Relaxed surfaces of NaYIrO4 (Pnma)

Miller indices refer to the conventional cell with roughly a = 5.7 Å, b = 6.4 Å, c = 9.7 Å. A slab's termination, or an adsorbate's site, needn't be the most stable one. Unless it was free, the lattice is the bulk crystal's, which may come from another functional.

A (101) slab (12 Ir, 12 Na, 48 O and 12 Y atoms, net moment 4 μB), relaxed in r2SCAN:
84
Lattice="6.4089 0 0 0 11.0092 0 0 0 30.6742" pbc="T T F"
Y 1.602 2.644 8.06
O 0.16 1.315 8.691
O 3.045 1.315 8.691
Na 1.602 6.233 8.819
O 1.602 8.491 9.275
O 4.807 8.641 9.428
Y 1.602 10.728 9.437
Na 4.807 0.084 9.6
O 4.807 3.64 9.731
O 1.602 3.855 9.719
O 3.243 6.337 10.219
O 6.37 6.337 10.219
Ir 3.236 2.663 10.437
Ir 6.377 2.663 10.437
Ir 3.236 8.214 10.566
Ir 6.378 8.214 10.566
O 0.126 10.189 10.935
O 3.078 10.189 10.935
O 1.602 1.607 11.179
O 4.807 1.646 11.295
Y 4.807 5.5 11.491
Na 1.602 5.327 11.564
O 4.807 7.893 11.808
O 1.602 7.99 11.809
O 3.324 3.84 12.047
O 6.289 3.84 12.047
Na 4.807 10.3 12.438
Y 1.602 10.719 12.561
Y 4.807 2.8 13.358
Na 1.602 3.208 13.473
O 0.139 9.559 13.772
O 3.066 9.559 13.772
O 1.602 5.535 14.091
O 4.807 5.492 14.05
Y 1.602 7.869 14.083
Na 4.807 8.106 14.351
O 4.807 0.769 14.511
O 1.602 0.801 14.559
O 3.333 3.321 15.009
O 6.28 3.321 15.009
Ir 0 5.297 15.337
Ir 3.204 5.297 15.337
Ir 0 10.802 15.337
Ir 3.204 10.802 15.337
O 0.129 7.274 15.665
O 3.076 7.274 15.665
O 4.807 9.794 16.115
O 1.602 9.825 16.163
Na 1.602 2.489 16.324
Y 4.807 2.725 16.591
O 1.602 5.103 16.624
O 4.807 5.06 16.583
O 3.343 1.036 16.902
O 6.27 1.036 16.902
Na 4.807 7.387 17.201
Y 1.602 7.794 17.316
Y 4.807 10.885 18.113
Na 1.602 0.295 18.236
O 0.12 6.754 18.627
O 3.085 6.754 18.627
O 4.807 2.604 18.865
O 1.602 2.702 18.867
Na 4.807 5.268 19.11
Y 1.602 5.094 19.184
O 1.602 8.948 19.379
O 4.807 8.988 19.495
O 3.331 0.406 19.739
O 6.283 0.406 19.739
Ir 0.031 2.381 20.109
Ir 3.173 2.381 20.109
Ir 0.032 7.932 20.237
Ir 3.173 7.932 20.237
O 0.039 4.258 20.455
O 3.166 4.258 20.455
O 1.602 6.955 20.943
O 4.807 6.739 20.956
Na 1.602 10.511 21.074
O 1.602 1.954 21.246
Y 4.807 10.876 21.237
O 4.807 2.104 21.399
Na 4.807 4.361 21.855
O 3.364 9.279 21.983
O 6.249 9.279 21.983
Y 4.807 7.95 22.614
